Relaxed surfaces of KSbO3 (R-3)

Miller indices refer to the conventional cell with roughly a = 5.4 Å, c = 18.1 Å. A slab's termination, or an adsorbate's site, needn't be the most stable one. Unless it was free, the lattice is the bulk crystal's, which may come from another functional.

A (0001) slab (6 K, 18 O and 6 Sb atoms), relaxed in r2SCAN+rVV10:
30
Lattice="5.4388 0 0 -2.7194 4.7102 0 0 0 32.8183" pbc="T T F"
K 0 0 8.007
O 2.182 0.01 9.259
O 4.339 1.884 9.259
O 1.637 2.816 9.259
Sb 2.719 1.57 10.418
Sb 0 3.14 10.364
O 1.072 1.886 11.528
O -1.622 2.839 11.528
O 0.55 4.696 11.528
K 0 0 12.945
K 0 3.14 13.865
O 1.612 0.301 15.274
O 4.373 1.245 15.274
O 2.174 3.164 15.274
Sb 2.719 1.57 16.356
Sb 0 0 16.462
O 3.786 0.325 17.545
O 1.108 1.269 17.545
O 3.265 3.116 17.545
K 0 3.14 18.953
K 2.719 1.57 19.873
O -0.55 1.585 21.29
O 1.622 3.441 21.29
O -1.072 4.394 21.29
Sb 0 0 22.4
Sb 0 3.14 22.454
O 0.538 1.56 23.56
O -1.637 3.464 23.56
O 1.099 4.396 23.56
K 2.719 1.57 24.811

A (0001) slab (8 K, 24 O and 8 Sb atoms), relaxed in r2SCAN+rVV10 with the first 12 atoms held:
40
Lattice="5.4388 0 0 -2.7194 4.7102 0 0 0 38.8765" pbc="T T F"
Sb 2.719 1.57 16.353
Sb 0 0 16.465
O 3.778 0.315 17.564
O 1.103 1.281 17.564
O 3.277 3.114 17.564
K 0 3.14 18.98
K 2.719 1.57 19.896
O -0.558 1.596 21.313
O 1.616 3.429 21.313
O -1.058 4.395 21.313
Sb 0 0 22.411
Sb 0 3.14 22.524
K 0 0 8.012
O 2.182 0.01 9.264
O 4.339 1.885 9.264
O 1.637 2.816 9.264
Sb 2.719 1.57 10.423
Sb 0 3.14 10.369
O 1.072 1.886 11.533
O -1.622 2.839 11.533
O 0.55 4.696 11.533
K 0 0 12.95
K 0 3.14 13.876
O 1.608 0.306 15.275
O 4.37 1.239 15.275
O 2.18 3.165 15.275
O 0.539 1.545 23.602
O -1.651 3.471 23.602
O 1.112 4.405 23.602
K 2.719 1.57 25.001
K 0 0 25.927
O 2.169 0.015 27.343
O 4.342 1.871 27.343
O 1.648 2.824 27.343
Sb 2.719 1.57 28.507
Sb 0 3.14 28.454
O 1.082 1.894 29.613
O -1.62 2.826 29.613
O 0.538 4.7 29.613
K 0 0 30.864
